Relaxed surfaces of PaN (Fm-3m)

Miller indices refer to the conventional cell with roughly a = 5.0 Å. A slab's termination, or an adsorbate's site, needn't be the most stable one. Unless it was free, the lattice is the bulk crystal's, which may come from another functional.

A (100) slab (6 N and 6 Pa atoms), relaxed in r2SCAN:
12
Lattice="3.497 0 0 0 3.497 0 0 0 27.8638" pbc="T T F"
N 0 0 7.73
Pa 1.748 1.748 7.831
Pa 0 0 10.249
N 1.748 1.748 10.211
N 0 0 12.704
Pa 1.748 1.748 12.696
Pa 0 0 15.168
N 1.748 1.748 15.159
Pa 1.748 1.748 17.615
N 0 0 17.652
Pa 0 0 20.033
N 1.748 1.748 20.134

A (311) slab (10 N and 10 Pa atoms), relaxed in r2SCAN with the first 8 atoms held:
20
Lattice="3.497 0 0 -1.7485 5.7991 0 0 0 29.6657" pbc="T T F"
Pa 1.748 3.69 12.223
N 0 5.272 12.969
Pa 0 1.054 13.714
N 1.748 2.636 14.46
Pa 0 4.218 15.206
N 0 0 15.951
Pa 1.748 1.582 16.697
N 0 3.163 17.442
Pa 0 0.085 7.946
N 1.749 1.53 8.423
Pa 0 3.105 9.225
N 1.749 4.705 9.976
Pa 1.749 0.513 10.765
N 0 2.131 11.476
Pa 1.748 4.752 18.148
N 1.748 0.534 19.057
Pa 0 2.139 19.716
N 1.748 3.784 20.423
Pa 0 5.243 21.136
N 0 0.712 21.497

A (111) slab (5 N and 5 Pa atoms), relaxed in r2SCAN with the first 4 atoms held:
10
Lattice="3.497 0 0 -1.7485 3.0285 0 0 0 28.3488" pbc="T T F"
Pa 0 2.019 12.033
N 0 0 13.461
Pa 1.748 1.009 14.888
N 0 2.019 16.316
N 0 2.019 8.24
Pa 0 0 9.067
N 1.748 1.009 10.54
Pa 0 0 17.743
N 1.748 1.009 19.198
Pa 0 2.019 20.537

A (211) slab (15 N and 15 Pa atoms), relaxed in r2SCAN with the first 12 atoms held:
30
Lattice="3.497 0 0 0 8.5659 0 0 0 30.6424" pbc="T T F"
Pa 1.748 0 12.797
N 1.748 4.283 12.797
N 0 1.428 13.807
Pa 0 5.711 13.807
Pa 1.748 2.855 14.816
N 1.748 7.138 14.816
Pa 0 0 15.826
N 0 4.283 15.826
N 1.748 1.428 16.835
Pa 1.748 5.711 16.835
Pa 0 2.855 17.845
N 0 7.138 17.845
N 0 1.795 8.197
Pa 1.748 2.952 8.775
N 1.748 7.263 9.214
Pa 0 8.555 9.646
N 0 4.183 9.791
N 1.748 1.463 10.615
Pa 1.748 5.706 10.762
N 0 7.146 11.689
Pa 0 2.844 11.827
Pa 1.748 0.021 18.86
N 1.748 4.259 18.857
Pa 0 5.719 19.821
N 0 1.433 19.901
Pa 1.748 2.896 20.908
N 1.748 7.18 20.858
Pa 0 8.558 21.836
N 0 4.333 21.966
Pa 1.748 5.69 22.676
